Relaxed structures from a DFT study of these cases:
- bis(ethylcyclopentadienyl)ruthenium adsorbed on a full inhibitor layer of (dimethylamino)trimethylsilane (bound by SiMe3(NMe2) + H* → SiC3H9* + C2H7N; 3.4 per nm²) on Si(100)-(2×1), with one OH and one H on each dimer, and every OH on the same side of the row
- the reaction O-[C3H9Si]* + Ru(EtCp)2 → O-Ru(EtCp)* + [C3H9Si]EtCp (Ru(EtCp)2 = bis(ethylcyclopentadienyl)ruthenium) at a full inhibitor layer of (dimethylamino)trimethylsilane (bound by SiMe3(NMe2) + H* → SiC3H9* + C2H7N; 3.4 per nm²) on Si(100)-(2×1), with one OH and one H on each dimer, and every OH on the same side of the row
- the reaction Si-H* + Ru(EtCp)2 → Si-Ru(EtCp)* + EtCpH (Ru(EtCp)2 = bis(ethylcyclopentadienyl)ruthenium) at a full inhibitor layer of (dimethylamino)trimethylsilane (bound by SiMe3(NMe2) + H* → SiC3H9* + C2H7N; 3.4 per nm²) on Si(100)-(2×1), with one OH and one H on each dimer, and every OH on the same side of the row
- bis(ethylcyclopentadienyl)ruthenium adsorbed on a full inhibitor layer of (dimethylamino)trimethylsilane (bound by SiMe3(NMe2) + H* → SiC3H9* + C2H7N; 3.4 per nm²), less one molecule per cell, on Si(100)-(2×1), with one OH and one H on each dimer, and every OH on the same side of the row
- the reaction Si-H* + Ru(EtCp)2 → Si-Ru(EtCp)* + EtCpH (Ru(EtCp)2 = bis(ethylcyclopentadienyl)ruthenium) at a full inhibitor layer of (dimethylamino)trimethylsilane (bound by SiMe3(NMe2) + H* → SiC3H9* + C2H7N; 3.4 per nm²), less one molecule per cell, on Si(100)-(2×1), with one OH and one H on each dimer, and every OH on the same side of the row
- the reaction O-H* + Ru(EtCp)2 → O-Ru(EtCp)* + EtCpH (Ru(EtCp)2 = bis(ethylcyclopentadienyl)ruthenium) at a full inhibitor layer of (dimethylamino)trimethylsilane (bound by SiMe3(NMe2) + H* → SiC3H9* + C2H7N; 3.4 per nm²), less one molecule per cell, on Si(100)-(2×1), with one OH and one H on each dimer, and every OH on the same side of the row
- the reaction O-[C3H9Si]* + Ru(EtCp)2 → O-Ru(EtCp)* + [C3H9Si]EtCp (Ru(EtCp)2 = bis(ethylcyclopentadienyl)ruthenium) at a full inhibitor layer of (dimethylamino)trimethylsilane (bound by SiMe3(NMe2) + H* → SiC3H9* + C2H7N; 3.4 per nm²), less one molecule per cell, on Si(100)-(2×1), with one OH and one H on each dimer, and every OH on the same side of the row

They can include metastable forms and reference structures, such as a clean host or a free molecule. Learned potentials proposed many of the starting structures, and made any amorphous part.

A slab (C26H74O4RuSi60), relaxed in r2SCAN+rVV10 with the first 32 atoms held:
165
Lattice="10.8715 0 0 0 10.8715 0 0 0 32.5" pbc="T T F"
H 0.806 0.806 6.005
H 6.239 0.804 6
H 1.912 1.912 6.005
H 7.35 1.914 6
H 3.524 3.524 6.005
H 8.957 3.522 6
H 4.63 4.63 6.005
H 10.068 4.632 6
H 0.804 6.239 6
H 6.242 6.242 6.005
H 7.348 7.348 6.005
H 1.914 7.35 6
H 3.522 8.957 6
H 8.959 8.959 6.005
H 4.632 10.068 6
H 10.066 10.066 6.005
Si 0 0 6.928
Si 5.436 0 6.928
Si 2.718 2.718 6.928
Si 8.154 2.718 6.928
Si 0 5.436 6.928
Si 5.436 5.436 6.928
Si 2.718 8.154 6.928
Si 8.154 8.154 6.928
Si 4.077 1.359 8.287
Si 9.513 1.359 8.287
Si 1.359 4.077 8.287
Si 6.795 4.077 8.287
Si 4.077 6.795 8.287
Si 9.513 6.795 8.287
Si 1.359 9.513 8.287
Si 6.795 9.513 8.287
Si 8.129 0.024 9.638
Si 5.455 2.698 9.645
Si 10.852 2.738 9.636
Si 2.693 5.46 9.638
Si 0.02 8.134 9.645
Si 5.417 8.173 9.635
Si 8.178 5.411 9.654
Si 2.74 10.85 9.655
Si 1.351 1.37 10.929
Si 4.068 4.082 10.919
Si 6.788 6.8 10.926
Si 9.506 9.519 10.918
Si 6.796 1.356 11.074
Si 9.528 4.062 11.082
Si 1.361 6.792 11.075
Si 4.091 9.499 11.078
Si 10.858 0.008 12.243
Si 2.71 2.734 12.25
Si 5.423 5.439 12.241
Si 8.15 8.163 12.241
Si 8.172 2.692 12.474
Si 0.026 5.416 12.478
Si 2.738 8.129 12.471
Si 5.458 10.854 12.474
Si 4.011 1.412 13.684
Si 6.741 4.139 13.68
Si 9.451 6.846 13.684
Si 1.309 9.578 13.676
Si 9.572 1.268 13.774
Si 1.45 4.019 13.784
Si 4.138 6.702 13.767
Si 6.883 9.447 13.763
Si 2.201 0.513 14.887
Si 4.983 3.17 14.883
Si 7.64 5.946 14.884
Si 5.954 7.631 14.947
Si 10.427 8.607 14.876
Si 0.517 2.196 14.958
Si 3.287 4.879 15.035
Si 8.715 10.298 15.014
H 4.817 10.849 16.022
H 8.128 3.245 16.088
H 10.298 5.438 16.073
H 2.728 8.698 16.108
H 5.414 2.74 16.242
H 10.868 8.196 16.239
H 2.491 0.215 16.314
H 7.938 5.638 16.308
O 5.663 7.913 16.539
O 0.233 2.47 16.558
O 3.003 5.197 16.628
O 8.396 10.581 16.604
C 5.129 10.647 17.05
C 8.377 3.004 17.124
C 10.561 5.193 17.105
H 6.194 10.866 17.108
H 0.757 5.383 17.215
C 2.96 8.495 17.157
H 8.186 1.94 17.259
H 2.723 7.449 17.339
Si 10.142 3.431 17.503
Si 4.741 8.891 17.508
H 4.592 0.473 17.696
H 5.859 4.378 17.676
H 9.38 7.746 17.717
H 3.894 2.329 17.809
H 7.692 3.563 17.764
H 10.015 5.881 17.752
H 2.298 9.117 17.762
H 0.081 0.518 17.925
H 7.639 7.897 17.899
H 2.169 2.611 18.007
H 0.384 9.655 17.981
Si 3.484 4.727 18.149
H 5.594 6.062 18.1
Si 8.842 10.086 18.126
C 5.308 5.039 18.346
C 8.596 8.247 18.285
C 3.156 2.909 18.364
C 10.642 10.456 18.398
H 6.75 0.106 19.202
C 10.496 3.095 19.306
H 1.442 5.57 19.327
H 8.689 7.929 19.328
C 5.186 8.553 19.286
C 7.823 0.151 19.384
H 8.112 1.202 19.444
H 3.237 2.631 19.419
H 5.635 4.825 19.368
C 2.521 5.688 19.432
H 2.743 6.755 19.422
H 6.265 8.539 19.441
H 2.243 0.454 19.496
H 10.86 10.527 19.468
H 10.328 2.053 19.584
H 0.648 3.348 19.586
H 4.786 7.604 19.644
H 9.823 3.713 19.91
H 4.772 9.34 19.919
H 1.463 8.844 20.213
H 2.798 5.307 20.421
H 8.002 10.573 20.364
C 2.582 10.779 20.363
C 2.165 9.466 20.747
C 3.535 0.358 21.327
H 4.048 1.31 21.321
H 9.678 0.451 21.648
H 10.374 8.369 21.633
C 2.859 9.114 21.942
H 8.77 9.074 21.861
H 0.329 2.613 22.109
H 6.459 10.433 22.211
C 9.546 8.471 22.338
C 3.707 10.206 22.315
Ru 1.628 10.868 22.33
C 10.386 0.558 22.456
H 9.122 7.483 22.523
H 2.77 8.179 22.477
H 6.043 8.762 22.585
C 0.321 1.71 22.7
C 6.076 9.774 22.993
C 4.685 10.228 23.444
C 10.673 10.449 23.459
C 10.024 9.111 23.635
H 6.783 9.787 23.824
H 4.744 0.369 23.855
C 1.108 1.455 23.864
H 10.731 8.447 24.139
H 4.323 9.583 24.248
C 0.789 0.144 24.329
H 1.82 2.133 24.31
H 9.171 9.222 24.318
H 1.216 10.524 25.192

A slab (C26H74O4RuSi60), relaxed in r2SCAN+rVV10 with the first 32 atoms held:
165
Lattice="10.8715 0 0 0 10.8715 0 0 0 32.5" pbc="T T F"
H 0.806 0.806 6.005
H 6.239 0.804 6
H 1.912 1.912 6.005
H 7.35 1.914 6
H 3.524 3.524 6.005
H 8.957 3.522 6
H 4.63 4.63 6.005
H 10.068 4.632 6
H 0.804 6.239 6
H 6.242 6.242 6.005
H 7.348 7.348 6.005
H 1.914 7.35 6
H 3.522 8.957 6
H 8.959 8.959 6.005
H 4.632 10.068 6
H 10.066 10.066 6.005
Si 0 0 6.928
Si 5.436 0 6.928
Si 2.718 2.718 6.928
Si 8.154 2.718 6.928
Si 0 5.436 6.928
Si 5.436 5.436 6.928
Si 2.718 8.154 6.928
Si 8.154 8.154 6.928
Si 4.077 1.359 8.287
Si 9.513 1.359 8.287
Si 1.359 4.077 8.287
Si 6.795 4.077 8.287
Si 4.077 6.795 8.287
Si 9.513 6.795 8.287
Si 1.359 9.513 8.287
Si 6.795 9.513 8.287
Si 8.13 0.025 9.638
Si 5.456 2.699 9.646
Si 10.852 2.737 9.634
Si 2.694 5.461 9.638
Si 0.02 8.135 9.647
Si 5.415 8.174 9.633
Si 8.177 5.411 9.654
Si 2.74 10.848 9.655
Si 1.35 1.366 10.927
Si 4.071 4.084 10.92
Si 6.785 6.801 10.922
Si 9.506 9.521 10.922
Si 6.799 1.358 11.077
Si 9.528 4.06 11.079
Si 1.362 6.794 11.076
Si 4.09 9.496 11.079
Si 2.712 2.729 12.242
Si 5.423 5.446 12.244
Si 8.145 8.162 12.237
Si 10.857 0.011 12.25
Si 8.178 2.693 12.478
Si 0.025 5.414 12.471
Si 2.738 8.13 12.477
Si 5.459 10.85 12.47
Si 4.012 1.407 13.676
Si 6.748 4.146 13.676
Si 9.445 6.842 13.672
Si 1.308 9.58 13.682
Si 9.574 1.27 13.788
Si 1.451 4.014 13.77
Si 4.139 6.704 13.779
Si 6.881 9.445 13.763
Si 2.205 0.517 14.891
Si 4.994 3.164 14.865
Si 7.641 5.953 14.891
Si 10.42 8.597 14.866
Si 0.524 2.208 14.967
Si 3.286 4.863 15.022
Si 5.952 7.64 14.964
Si 8.707 10.296 15.02
H 8.153 3.332 16.122
H 2.671 8.779 16.133
H 4.852 0.059 16.185
H 5.441 2.726 16.217
H 10.288 5.513 16.23
H 10.862 8.139 16.212
H 2.515 0.217 16.314
H 7.953 5.647 16.312
O 0.259 2.521 16.559
O 2.985 5.151 16.618
O 5.661 7.94 16.555
O 8.369 10.576 16.608
C 8.403 3.008 17.135
C 2.935 8.454 17.143
H 8.229 1.933 17.179
C 10.566 5.214 17.244
H 2.762 7.379 17.184
C 5.11 10.647 17.208
H 6.174 10.845 17.335
H 0.76 5.408 17.353
Si 10.162 3.429 17.548
Si 4.701 8.868 17.534
H 0.397 9.839 17.461
H 3.87 2.294 17.607
H 5.888 4.375 17.602
H 9.327 7.724 17.672
H 7.706 3.501 17.816
H 2.245 8.945 17.834
H 4.551 0.427 17.882
H 10.023 5.86 17.937
H 0.122 0.621 17.975
H 5.591 6.049 18.032
H 7.628 7.972 18.037
H 2.205 2.54 18.11
Si 3.511 4.665 18.119
Si 8.925 10.102 18.106
C 10.744 10.455 18.193
C 3.235 2.837 18.307
C 5.33 5.021 18.281
C 8.639 8.275 18.312
H 2.488 6.658 19.217
H 0.262 10.197 19.18
H 8.033 1.247 19.301
H 3.506 2.515 19.317
C 10.515 3.008 19.336
H 5.678 4.813 19.298
H 8.831 7.971 19.346
C 5.06 8.469 19.325
C 7.987 0.164 19.424
C 2.545 5.59 19.423
H 1.524 5.222 19.525
H 6.935 10.75 19.465
H 10.254 1.981 19.593
H 0.692 3.159 19.601
H 4.701 7.481 19.618
H 6.123 8.523 19.564
H 9.918 3.67 19.973
H 4.547 9.205 19.951
H 2.245 0.693 20.051
H 3.039 5.463 20.391
H 8.436 10.791 20.391
H 2.368 8.364 20.598
C 1.496 8.815 21.047
C 2.378 0.389 21.098
H 0.074 7.095 21.236
H 3.38 10.824 21.163
C 0.283 8.144 21.387
C 1.371 10.198 21.402
H 3.08 2.331 21.745
H 1.336 2.131 21.877
C 2.292 1.617 21.994
C 10.27 9.107 21.961
C 0.066 10.371 21.966
H 10.528 0.427 22.336
H 9.273 8.914 22.328
H 1.711 5.63 22.585
H 3.041 4.515 22.93
H 2.402 1.339 23.044
H 3.91 6.832 22.977
Ru 1.198 8.964 23.192
C 2.424 5.312 23.348
C 3.284 6.482 23.805
H 3.939 9.344 24.101
H 1.86 4.885 24.179
C 2.503 7.643 24.338
C 2.975 8.992 24.441
H 3.976 6.138 24.584
C 1.189 7.614 24.906
H 0.55 6.747 24.977
C 1.962 9.783 25.063
C 0.854 8.929 25.348
H 2.021 10.839 25.279
H 10.799 9.226 25.815

A slab (C26H74O4RuSi60), relaxed in r2SCAN+rVV10 with the first 32 atoms held:
165
Lattice="10.8715 0 0 0 10.8715 0 0 0 32.5" pbc="T T F"
H 0.806 0.806 6.005
H 6.239 0.804 6
H 1.912 1.912 6.005
H 7.35 1.914 6
H 3.524 3.524 6.005
H 8.957 3.522 6
H 4.63 4.63 6.005
H 10.068 4.632 6
H 0.804 6.239 6
H 6.242 6.242 6.005
H 7.348 7.348 6.005
H 1.914 7.35 6
H 3.522 8.957 6
H 8.959 8.959 6.005
H 4.632 10.068 6
H 10.066 10.066 6.005
Si 0 0 6.928
Si 5.436 0 6.928
Si 2.718 2.718 6.928
Si 8.154 2.718 6.928
Si 0 5.436 6.928
Si 5.436 5.436 6.928
Si 2.718 8.154 6.928
Si 8.154 8.154 6.928
Si 4.077 1.359 8.287
Si 9.513 1.359 8.287
Si 1.359 4.077 8.287
Si 6.795 4.077 8.287
Si 4.077 6.795 8.287
Si 9.513 6.795 8.287
Si 1.359 9.513 8.287
Si 6.795 9.513 8.287
Si 8.129 0.025 9.638
Si 5.455 2.698 9.645
Si 10.852 2.738 9.638
Si 2.693 5.46 9.639
Si 0.02 8.133 9.645
Si 5.416 8.173 9.638
Si 8.177 5.414 9.657
Si 2.741 10.85 9.657
Si 1.352 1.368 10.933
Si 4.069 4.081 10.92
Si 6.788 6.803 10.934
Si 9.506 9.519 10.918
Si 6.795 1.357 11.076
Si 9.528 4.064 11.085
Si 1.36 6.792 11.076
Si 4.091 9.499 11.084
Si 10.86 0.002 12.246
Si 5.421 5.438 12.245
Si 8.148 8.173 12.249
Si 2.713 2.732 12.254
Si 8.171 2.693 12.476
Si 0.027 5.418 12.482
Si 2.735 8.129 12.477
Si 5.46 10.854 12.481
Si 4.013 1.41 13.693
Si 6.74 4.138 13.686
Si 9.452 6.854 13.685
Si 1.307 9.575 13.689
Si 9.572 1.264 13.77
Si 1.453 4.019 13.786
Si 4.135 6.703 13.771
Si 6.886 9.457 13.781
Si 2.204 0.51 14.898
Si 4.984 3.168 14.894
Si 7.639 5.953 14.877
Si 5.952 7.632 14.948
Si 10.421 8.611 14.894
Si 0.517 2.193 14.951
Si 3.293 4.874 15.04
Si 8.719 10.311 15.04
H 8.161 3.181 15.934
H 10.341 5.436 15.924
H 2.712 8.709 16.144
H 4.824 10.846 16.128
H 2.493 0.211 16.327
H 5.391 2.745 16.264
H 7.931 5.668 16.306
H 10.85 8.2 16.261
O 0.205 2.472 16.545
O 5.672 7.888 16.545
O 3.026 5.183 16.637
O 8.427 10.614 16.635
C 8.345 3.052 17.004
C 10.56 5.221 16.973
H 0.756 5.39 17.118
H 8.115 2.014 17.243
C 2.957 8.449 17.178
C 5.125 10.604 17.151
H 6.19 10.816 17.228
H 2.72 7.395 17.307
Si 10.099 3.481 17.422
H 7.646 3.7 17.532
Si 4.739 8.828 17.541
H 10.007 5.944 17.575
H 4.584 0.406 17.818
H 9.313 7.779 17.802
H 2.305 9.036 17.827
H 3.725 2.261 17.875
H 5.711 5.691 17.905
H 0.141 0.551 17.966
H 2.01 2.631 17.991
H 0.417 9.681 18.004
H 5.77 3.936 18.1
H 7.587 8.01 18.053
Si 3.436 4.68 18.169
Si 8.877 10.153 18.167
C 2.992 2.889 18.387
C 5.275 4.845 18.441
C 8.574 8.329 18.386
C 10.689 10.488 18.429
C 10.423 3.221 19.239
H 1.447 5.809 19.2
H 6.821 0.155 19.323
C 5.179 8.387 19.297
C 7.901 0.269 19.421
H 2.331 0.39 19.41
H 8.133 1.335 19.383
C 2.513 5.726 19.415
H 5.354 7.316 19.403
H 8.696 8.039 19.434
H 10.417 2.168 19.523
H 3.009 2.631 19.45
H 0.52 3.636 19.522
H 5.499 4.963 19.506
H 2.917 6.736 19.495
H 0.041 10.544 19.499
H 6.077 8.904 19.64
H 9.656 3.735 19.827
H 4.367 8.664 19.969
C 2.822 10.867 20.287
H 4.702 1.204 20.398
H 2.617 5.254 20.398
H 8.181 10.782 20.417
C 4.08 0.424 20.812
H 1.426 9.253 20.969
C 2.338 9.81 21.117
H 9.95 1.302 21.647
H 1.01 3.152 21.576
H 6.584 1.441 21.91
C 4.383 10.511 21.97
C 3.297 9.595 22.155
Ru 2.537 0.757 22.316
H 6.364 9.869 22.344
C 1.354 2.592 22.431
H 10.515 9.853 22.453
C 10.117 1.092 22.708
H 8.805 10.239 22.716
C 5.635 10.563 22.786
C 6.255 1.079 22.887
H 3.349 3.509 22.883
H 3.229 8.858 22.942
C 9.826 10.498 23.002
C 0.627 1.536 23.069
C 2.587 2.782 23.125
H 9.401 1.721 23.253
H 5.529 1.793 23.282
H 7.125 1.068 23.544
H 5.416 10.177 23.786
H 9.935 10.273 24.064
C 1.428 1.075 24.164
C 2.633 1.843 24.2
H 1.169 0.284 24.851
H 3.433 1.734 24.918

A slab (C12H56O4Si60), relaxed in r2SCAN+rVV10 with the first 32 atoms held:
132
Lattice="10.8715 0 0 0 10.8715 0 0 0 27.5" pbc="T T F"
H 0.806 0.806 6.005
H 6.239 0.804 6
H 1.912 1.912 6.005
H 7.35 1.914 6
H 3.524 3.524 6.005
H 8.957 3.522 6
H 4.63 4.63 6.005
H 10.068 4.632 6
H 0.804 6.239 6
H 6.242 6.242 6.005
H 7.348 7.348 6.005
H 1.914 7.35 6
H 3.522 8.957 6
H 8.959 8.959 6.005
H 4.632 10.068 6
H 10.066 10.066 6.005
Si 0 0 6.928
Si 5.436 0 6.928
Si 2.718 2.718 6.928
Si 8.154 2.718 6.928
Si 0 5.436 6.928
Si 5.436 5.436 6.928
Si 2.718 8.154 6.928
Si 8.154 8.154 6.928
Si 4.077 1.359 8.287
Si 9.513 1.359 8.287
Si 1.359 4.077 8.287
Si 6.795 4.077 8.287
Si 4.077 6.795 8.287
Si 9.513 6.795 8.287
Si 1.359 9.513 8.287
Si 6.795 9.513 8.287
Si 8.129 0.025 9.637
Si 5.456 2.698 9.646
Si 10.852 2.738 9.634
Si 2.693 5.461 9.637
Si 0.02 8.134 9.646
Si 5.416 8.173 9.635
Si 8.177 5.412 9.655
Si 2.741 10.848 9.656
Si 1.351 1.367 10.927
Si 4.069 4.084 10.918
Si 6.787 6.803 10.927
Si 9.505 9.52 10.918
Si 6.797 1.356 11.076
Si 9.528 4.061 11.081
Si 1.362 6.792 11.076
Si 4.092 9.497 11.08
Si 10.857 0.008 12.242
Si 2.71 2.733 12.243
Si 5.422 5.443 12.242
Si 8.146 8.168 12.243
Si 8.175 2.692 12.475
Si 0.026 5.415 12.475
Si 2.739 8.128 12.475
Si 5.461 10.85 12.475
Si 4.011 1.411 13.676
Si 6.744 4.141 13.676
Si 9.448 6.846 13.676
Si 1.308 9.578 13.675
Si 9.574 1.267 13.776
Si 1.451 4.015 13.777
Si 4.14 6.703 13.775
Si 6.887 9.45 13.776
Si 2.204 0.514 14.884
Si 4.988 3.166 14.872
Si 7.642 5.947 14.884
Si 10.425 8.602 14.872
Si 0.521 2.197 14.958
Si 3.289 4.866 15.028
Si 5.958 7.63 14.957
Si 8.724 10.301 15.028
H 8.141 3.277 16.043
H 10.308 5.443 16.037
H 2.718 8.699 16.002
H 4.886 10.867 15.993
H 5.421 2.735 16.231
H 10.856 8.171 16.232
H 2.504 0.214 16.308
H 7.942 5.646 16.308
O 0.236 2.478 16.555
O 2.997 5.16 16.623
O 5.672 7.914 16.554
O 8.433 10.594 16.624
C 2.942 8.461 17.045
C 5.133 10.647 17.035
C 8.38 3.02 17.078
C 10.569 5.207 17.072
H 8.197 1.952 17.191
H 0.766 5.389 17.18
H 2.755 7.395 17.175
H 6.2 10.829 17.154
Si 10.138 3.45 17.483
Si 4.696 8.896 17.464
H 4.587 0.486 17.656
H 3.857 2.316 17.726
H 7.681 3.562 17.717
H 5.851 4.354 17.691
H 10.031 5.909 17.711
H 9.241 7.74 17.688
H 2.237 9.016 17.664
H 0.402 9.72 17.751
H 0.143 0.559 18.051
H 2.152 2.575 18.054
Si 3.471 4.693 18.148
H 5.572 6.041 18.085
H 7.551 8.012 18.072
Si 8.894 10.117 18.149
C 5.292 5.021 18.348
C 8.568 8.295 18.343
C 3.158 2.87 18.353
C 10.716 10.43 18.363
H 6.839 0.085 19.299
C 10.465 3.127 19.292
H 1.419 5.484 19.336
H 2.649 6.743 19.32
C 5.001 8.597 19.281
C 7.915 0.222 19.404
H 8.119 1.292 19.354
H 3.319 2.555 19.388
H 5.617 4.824 19.374
C 2.492 5.667 19.405
H 8.759 7.967 19.369
H 0.151 10.284 19.403
H 10.248 2.099 19.583
H 0.622 3.344 19.58
H 4.772 7.576 19.587
H 6.027 8.814 19.579
H 9.814 3.78 19.882
H 4.346 9.265 19.85
H 2.813 5.367 20.407
H 8.194 10.753 20.406

A slab (C23H66O4RuSi59), relaxed in r2SCAN+rVV10 with the first 32 atoms held:
153
Lattice="10.8715 0 0 0 10.8715 0 0 0 32.5" pbc="T T F"
H 0.806 0.806 6.005
H 6.239 0.804 6
H 1.912 1.912 6.005
H 7.35 1.914 6
H 3.524 3.524 6.005
H 8.957 3.522 6
H 4.63 4.63 6.005
H 10.068 4.632 6
H 0.804 6.239 6
H 6.242 6.242 6.005
H 7.348 7.348 6.005
H 1.914 7.35 6
H 3.522 8.957 6
H 8.959 8.959 6.005
H 4.632 10.068 6
H 10.066 10.066 6.005
Si 0 0 6.928
Si 5.436 0 6.928
Si 2.718 2.718 6.928
Si 8.154 2.718 6.928
Si 0 5.436 6.928
Si 5.436 5.436 6.928
Si 2.718 8.154 6.928
Si 8.154 8.154 6.928
Si 4.077 1.359 8.287
Si 9.513 1.359 8.287
Si 1.359 4.077 8.287
Si 6.795 4.077 8.287
Si 4.077 6.795 8.287
Si 9.513 6.795 8.287
Si 1.359 9.513 8.287
Si 6.795 9.513 8.287
Si 8.13 0.024 9.643
Si 5.463 2.695 9.646
Si 10.85 2.737 9.636
Si 2.695 5.46 9.637
Si 0.016 8.141 9.647
Si 5.416 8.175 9.638
Si 2.743 10.843 9.648
Si 8.172 5.412 9.65
Si 1.35 1.353 10.916
Si 4.078 4.082 10.913
Si 6.788 6.801 10.927
Si 9.505 9.524 10.933
Si 6.801 1.355 11.088
Si 9.51 4.057 11.074
Si 1.362 6.799 11.069
Si 4.095 9.508 11.081
Si 2.73 2.701 12.215
Si 5.426 5.44 12.245
Si 10.859 0.017 12.26
Si 8.146 8.161 12.25
Si 0.008 5.419 12.443
Si 8.17 2.694 12.497
Si 2.737 8.143 12.467
Si 5.461 10.856 12.492
Si 4.02 1.423 13.707
Si 1.439 3.996 13.681
Si 6.729 4.141 13.701
Si 9.45 6.836 13.683
Si 1.313 9.583 13.687
Si 9.584 1.279 13.809
Si 4.144 6.726 13.758
Si 6.883 9.44 13.782
Si 2.211 0.514 14.903
Si 4.952 3.209 14.916
Si 3.227 4.894 14.924
Si 7.646 5.943 14.899
Si 10.429 8.595 14.873
Si 0.55 2.229 14.967
Si 5.956 7.624 14.982
Si 8.723 10.291 15.024
H 8.301 3.266 15.923
H 4.928 10.785 15.993
H 10.856 8.169 16.235
H 2.615 8.606 16.241
H 2.51 0.2 16.326
H 5.331 2.849 16.314
H 7.956 5.635 16.319
H 10.513 5.614 16.327
O 2.773 5.246 16.489
O 0.362 2.64 16.558
O 5.654 7.888 16.575
O 8.417 10.563 16.619
H 2.166 4.592 16.855
H 8.269 1.921 17.049
C 8.442 2.994 16.973
C 5.13 10.627 17.056
H 6.184 10.854 17.214
C 2.944 8.434 17.269
C 10.493 5.269 17.363
H 7.669 3.509 17.549
Si 10.152 3.451 17.527
H 2.777 7.378 17.489
Si 4.727 8.874 17.534
H 4.534 0.486 17.606
H 0.438 9.812 17.654
H 3.544 2.519 17.788
H 0.562 5.566 17.833
H 9.695 5.811 17.874
H 9.44 7.757 17.863
H 2.307 9.03 17.925
H 0.135 0.64 17.982
H 7.697 7.973 18.001
Si 8.929 10.132 18.139
H 4.578 5.511 18.274
C 10.747 10.498 18.289
C 8.661 8.308 18.388
C 3.444 2.851 18.831
H 2.65 3.606 18.829
C 5.142 4.829 18.895
H 7.985 1.309 19.215
H 2.131 1.197 19.307
C 10.476 3.02 19.313
C 4.719 3.509 19.255
H 7.021 5.963 19.335
C 5.13 8.538 19.32
H 0.22 10.353 19.318
C 7.942 0.234 19.384
C 6.439 5.06 19.446
H 8.722 8.043 19.448
H 6.89 10.818 19.379
H 0.673 3.069 19.53
H 2.411 6.116 19.515
H 10.117 2.038 19.618
H 4.878 7.51 19.592
H 6.176 8.701 19.578
H 3.816 0.911 19.728
C 3.032 1.67 19.698
H 9.985 3.769 19.941
H 4.525 9.201 19.948
C 5.772 2.926 20.033
H 0.754 6.57 19.955
C 6.829 3.881 20.152
C 1.777 6.48 20.326
H 8.332 0.036 20.388
H 5.771 1.936 20.462
H 2.122 7.484 20.584
H 2.844 1.991 20.725
H 7.756 3.731 20.684
Ru 5.038 4.678 21.086
H 1.474 4.552 21.242
C 1.847 5.541 21.523
H 4.169 7.395 21.795
C 3.218 5.388 22.102
C 4.234 6.393 22.189
H 1.174 5.905 22.31
C 3.721 4.225 22.766
H 3.187 3.294 22.885
C 5.349 5.853 22.899
H 6.267 6.373 23.126
C 5.031 4.509 23.258
H 5.666 3.83 23.805
